Relaxed structures from a DFT study of H2 adsorbed on Si(100)-(2×1), with one OH and one H on each dimer, and every OH on the same side of the row

They can include metastable forms and reference structures, such as a clean host or a free molecule. Learned potentials proposed many of the starting structures, and made any amorphous part.

A slab (H26O4Si56), relaxed in r2SCAN+rVV10 with the first 32 atoms held:
86
Lattice="10.8715 0 0 0 10.8715 0 0 0 28" pbc="T T F"
H 0.806 0.806 5.006
H 6.239 0.804 5
H 1.912 1.912 5.006
H 7.35 1.914 5
H 3.524 3.524 5.006
H 8.957 3.522 5
H 4.63 4.63 5.006
H 10.068 4.632 5
H 0.804 6.239 5
H 6.242 6.242 5.006
H 7.348 7.348 5.006
H 1.914 7.35 5
H 3.522 8.957 5
H 8.959 8.959 5.006
H 4.632 10.068 5
H 10.066 10.066 5.006
Si 0 0 5.928
Si 5.436 0 5.928
Si 2.718 2.718 5.928
Si 8.154 2.718 5.928
Si 0 5.436 5.928
Si 5.436 5.436 5.928
Si 2.718 8.154 5.928
Si 8.154 8.154 5.928
Si 4.077 1.359 7.287
Si 9.513 1.359 7.287
Si 1.359 4.077 7.287
Si 6.795 4.077 7.287
Si 4.077 6.795 7.287
Si 9.513 6.795 7.287
Si 1.359 9.513 7.287
Si 6.795 9.513 7.287
Si 8.132 0.024 8.644
Si 5.461 2.698 8.643
Si 10.848 2.74 8.644
Si 8.174 5.411 8.643
Si 2.696 5.46 8.643
Si 0.023 8.136 8.644
Si 5.412 8.176 8.643
Si 2.736 10.849 8.644
Si 1.352 1.354 9.925
Si 4.08 4.08 9.92
Si 6.79 6.79 9.92
Si 9.516 9.518 9.925
Si 6.799 1.363 10.081
Si 9.51 4.074 10.08
Si 1.362 6.799 10.079
Si 4.074 9.512 10.079
Si 2.736 2.699 11.226
Si 8.169 8.134 11.227
Si -0.001 -0.001 11.262
Si 5.439 5.431 11.251
Si 8.16 2.713 11.489
Si 0.004 5.434 11.467
Si 2.721 8.152 11.484
Si 5.439 10.87 11.468
Si 4.016 1.422 12.727
Si 1.437 3.993 12.687
Si 6.731 4.144 12.733
Si 4.145 6.721 12.742
Si 9.45 6.856 12.726
Si 6.868 9.425 12.688
Si 1.295 9.581 12.738
Si 9.578 1.286 12.763
Si 2.221 0.506 13.945
Si 0.516 2.229 13.95
Si 4.935 3.219 13.94
Si 3.203 4.912 13.937
Si 7.655 5.94 13.941
Si 5.944 7.656 13.945
Si 10.37 8.65 13.94
Si 8.631 10.337 13.946
H 2.598 0.145 15.345
H 5.292 2.853 15.344
H 8.024 5.578 15.343
H 10.727 8.275 15.343
O 0.071 2.695 15.486
O 2.623 5.251 15.464
O 5.465 8.091 15.478
O 8.027 10.642 15.47
H 0.608 3.397 15.869
H 6.009 8.766 15.9
H 3.167 5.827 16.01
H 8.629 0.199 16.086
H 10.696 0.557 16.857
H 10.579 10.722 17.067

A slab (H26O4Si56), relaxed in r2SCAN+rVV10 with the first 32 atoms held:
86
Lattice="10.8715 0 0 0 10.8715 0 0 0 28" pbc="T T F"
H 0.806 0.806 5.006
H 6.239 0.804 5
H 1.912 1.912 5.006
H 7.35 1.914 5
H 3.524 3.524 5.006
H 8.957 3.522 5
H 4.63 4.63 5.006
H 10.068 4.632 5
H 0.804 6.239 5
H 6.242 6.242 5.006
H 7.348 7.348 5.006
H 1.914 7.35 5
H 3.522 8.957 5
H 8.959 8.959 5.006
H 4.632 10.068 5
H 10.066 10.066 5.006
Si 0 0 5.928
Si 5.436 0 5.928
Si 2.718 2.718 5.928
Si 8.154 2.718 5.928
Si 0 5.436 5.928
Si 5.436 5.436 5.928
Si 2.718 8.154 5.928
Si 8.154 8.154 5.928
Si 4.077 1.359 7.287
Si 9.513 1.359 7.287
Si 1.359 4.077 7.287
Si 6.795 4.077 7.287
Si 4.077 6.795 7.287
Si 9.513 6.795 7.287
Si 1.359 9.513 7.287
Si 6.795 9.513 7.287
Si 8.131 0.022 8.644
Si 5.454 2.695 8.644
Si 10.85 2.742 8.644
Si 8.179 5.415 8.643
Si 2.694 5.458 8.644
Si 0.02 8.129 8.643
Si 5.414 8.177 8.643
Si 2.74 10.854 8.644
Si 1.361 1.364 9.925
Si 4.07 4.073 9.924
Si 6.799 6.797 9.92
Si 9.508 9.508 9.921
Si 6.793 1.359 10.078
Si 9.518 4.081 10.081
Si 1.356 6.792 10.081
Si 4.079 9.516 10.078
Si 5.453 5.418 11.227
Si 0.015 10.853 11.229
Si 2.718 2.716 11.26
Si 8.159 8.146 11.252
Si 8.159 2.716 11.468
Si 0.006 5.432 11.491
Si 2.721 8.152 11.468
Si 5.439 10.87 11.48
Si 9.588 1.274 12.693
Si 4.013 1.425 12.734
Si 6.734 4.139 12.725
Si 4.153 6.712 12.69
Si 9.45 6.862 12.739
Si 6.862 9.439 12.736
Si 1.297 9.576 12.727
Si 1.427 4.004 12.76
Si 2.218 0.498 13.942
Si 0.483 2.187 13.948
Si 4.942 3.219 13.94
Si 3.239 4.94 13.948
Si 7.647 5.938 13.937
Si 5.92 7.635 13.936
Si 10.372 8.664 13.942
Si 8.657 10.374 13.943
H 2.578 0.128 15.344
H 5.312 2.859 15.343
H 7.992 5.571 15.345
H 10.739 8.315 15.347
O 10.776 2.499 15.479
O 2.793 5.391 15.489
O 5.35 7.979 15.465
O 8.163 10.796 15.475
H 8.712 0.578 15.921
H 10.501 5.377 15.865
H 0.363 5.516 15.865
H 3.354 6.057 15.899
H 0.343 3.198 15.973
H 5.89 8.57 15.999

A slab (H26O4Si56), relaxed in r2SCAN+rVV10 with the first 32 atoms held:
86
Lattice="10.8715 0 0 0 10.8715 0 0 0 28" pbc="T T F"
H 0.806 0.806 5.006
H 6.239 0.804 5
H 1.912 1.912 5.006
H 7.35 1.914 5
H 3.524 3.524 5.006
H 8.957 3.522 5
H 4.63 4.63 5.006
H 10.068 4.632 5
H 0.804 6.239 5
H 6.242 6.242 5.006
H 7.348 7.348 5.006
H 1.914 7.35 5
H 3.522 8.957 5
H 8.959 8.959 5.006
H 4.632 10.068 5
H 10.066 10.066 5.006
Si 0 0 5.928
Si 5.436 0 5.928
Si 2.718 2.718 5.928
Si 8.154 2.718 5.928
Si 0 5.436 5.928
Si 5.436 5.436 5.928
Si 2.718 8.154 5.928
Si 8.154 8.154 5.928
Si 4.077 1.359 7.287
Si 9.513 1.359 7.287
Si 1.359 4.077 7.287
Si 6.795 4.077 7.287
Si 4.077 6.795 7.287
Si 9.513 6.795 7.287
Si 1.359 9.513 7.287
Si 6.795 9.513 7.287
Si 8.13 0.023 8.643
Si 5.454 2.695 8.644
Si 10.85 2.741 8.644
Si 8.179 5.416 8.643
Si 2.695 5.458 8.644
Si 0.02 8.129 8.643
Si 5.414 8.178 8.643
Si 2.741 10.854 8.644
Si 1.362 1.365 9.925
Si 4.07 4.072 9.924
Si 6.798 6.798 9.919
Si 9.508 9.508 9.92
Si 6.792 1.359 10.079
Si 9.517 4.081 10.08
Si 1.357 6.792 10.08
Si 4.079 9.517 10.078
Si 5.454 5.418 11.226
Si 0.015 10.853 11.228
Si 2.717 2.717 11.261
Si 8.157 8.148 11.251
Si 5.439 -0.001 11.484
Si 8.157 2.717 11.468
Si 0.006 5.431 11.489
Si 2.721 8.152 11.467
Si 9.585 1.272 12.691
Si 4.013 1.427 12.737
Si 6.733 4.14 12.727
Si 4.155 6.712 12.687
Si 9.448 6.862 12.733
Si 6.862 9.439 12.74
Si 1.296 9.574 12.726
Si 1.424 4.003 12.762
Si 2.217 0.496 13.94
Si 0.478 2.183 13.947
Si 4.939 3.224 13.945
Si 3.233 4.947 13.949
Si 7.652 5.937 13.94
Si 5.921 7.631 13.937
Si 10.372 8.658 13.941
Si 8.66 10.374 13.945
H 2.575 0.123 15.343
H 5.313 2.862 15.345
H 8.01 5.571 15.344
H 10.74 8.296 15.344
O 10.751 2.489 15.472
O 2.786 5.413 15.484
O 5.341 7.972 15.464
O 8.177 10.806 15.477
H 8.72 0.607 15.903
H 3.323 6.114 15.869
H 5.884 8.552 16.007
H 0.481 2.923 16.085
H 2.566 3.276 16.837
H 2.468 2.566 17.041
